Relaxed surfaces of BaHgSrSn (Amm2)

Miller indices refer to the conventional cell with roughly a = 4.8 Å, b = 5.0 Å, c = 12.2 Å. A slab's termination, or an adsorbate's site, needn't be the most stable one. Unless it was free, the lattice is the bulk crystal's, which may come from another functional.

A (111) slab (5 Ba, 5 Hg, 5 Sn and 5 Sr atoms), relaxed in r2SCAN with the first 6 atoms held:
20
Lattice="6.6574 0 0 1.8072 6.7034 0 0 0 30.3631" pbc="T T F"
Hg 4.901 5.881 12.436
Sn 4.739 0.534 14.585
Ba 6.467 3.664 14.824
Sr 3.293 6.32 15.574
Hg 3.094 2.778 15.778
Sn 4.739 4.135 17.927
Ba 0.759 2.018 8.093
Sn 7.475 5.447 8.606
Hg 4.048 1.269 9.241
Sr 4.229 4.773 9.182
Sn 6.817 3.682 11.08
Ba 6.531 0.16 11.704
Sr 3.3 2.683 12.31
Ba 4.548 0.582 18.174
Sr 1.474 3.262 18.75
Hg 2.942 6.394 19.07
Sn 2.838 1.056 21.435
Ba 4.624 4.24 21.465
Sr 6.215 0.188 21.988
Hg 1.264 3.39 22.087

A (015) slab (7 Ba, 7 Hg, 7 Sn and 7 Sr atoms), relaxed in r2SCAN with the first 10 atoms held:
28
Lattice="4.9131 0 0 0 13.7368 0 0 0 30.6406" pbc="T T F"
Sr 2.457 8.914 12.749
Ba 0 2.997 13.587
Sn 2.457 5.586 13.9
Hg 0 10.762 14.53
Sr 2.457 13.294 14.959
Ba 0 7.376 15.797
Sn 2.457 9.965 16.11
Hg 0 1.405 16.741
Sr 2.457 3.936 17.169
Ba 0 11.755 18.007
Hg 0 11.927 8.272
Sr 2.457 0.392 8.517
Ba 0 8.26 9.043
Sn 2.457 10.564 9.387
Hg 0 2.157 10.114
Sr 2.457 4.478 10.675
Ba 0 12.401 11.479
Sn 2.457 1.19 11.78
Hg 0 6.482 12.18
Sn 2.457 0.63 18.561
Sr 2.457 8.012 18.922
Hg 0 5.72 18.987
Ba 0 2.406 20.355
Sn 2.457 5.154 20.829
Hg 0 9.441 20.89
Sr 2.457 11.581 21.189
Sn 2.457 8.199 22.178
Ba 0 6.117 23.026

A (013) slab (5 Ba, 5 Hg, 5 Sn and 5 Sr atoms), relaxed in r2SCAN with the first 6 atoms held:
20
Lattice="4.9131 0 0 0 9.615 0 0 0 29.7846" pbc="T T F"
Sn 2.457 8.836 12.412
Hg 0 4.114 14.215
Ba 0 0.527 14.669
Sr 2.457 6.479 15.214
Sn 2.457 2.975 15.569
Hg 0 7.868 17.373
Ba 0 2.909 8.274
Hg 0 6.598 8.299
Sr 2.457 8.619 9.096
Sn 2.457 5.046 9.167
Hg 0 0.538 10.972
Ba 0 6.402 11.601
Sr 2.457 2.746 12.004
Sr 2.457 0.419 17.847
Ba 0 4.164 17.9
Sn 2.457 6.723 18.921
Hg 0 0.961 20.018
Sn 2.457 9.02 21.002
Sr 2.457 2.714 21.301
Ba 0 6.782 21.431
